Relaxed structures: P63/mmc TaS2(0001) on Fm-3m Ag(111)

3 cells of TaS2(0001) on 4 of Ag(111), with [01-10] along [10-1]; the film is strained by +0.4% and +0.4% in the plane and −0.4% along its normal. The learned potential PET-MAD placed the film on the substrate, for up to three pairs of terminations. DFT then relaxed up to 6 Å on each side of the interface, with the rest of the substrate held and the rest of the film rigid, and the same atoms of each slab alone.

The strained slab of P63/mmc TaS2(0001) alone (12 S and 6 Ta atoms), relaxed in r2SCAN+rVV10:
18
Lattice="5.7737 0 0 -2.8869 5.0002 0 0 0 22.4" pbc="T T F"
S 5.254 0.819 6.62
S 2.367 2.486 6.62
S -0.52 4.152 6.62
Ta 1.402 0.816 8.173
Ta 4.289 2.483 8.173
Ta 1.402 4.149 8.173
S 5.255 0.822 9.717
S 2.368 2.489 9.717
S -0.519 4.155 9.717
S 3.318 0.818 12.682
S 0.431 2.485 12.682
S 3.318 4.152 12.682
Ta 1.392 0.819 14.223
Ta 4.278 2.485 14.223
Ta 1.392 4.152 14.223
S 3.317 0.817 15.78
S 0.43 2.484 15.78
S 3.317 4.15 15.78
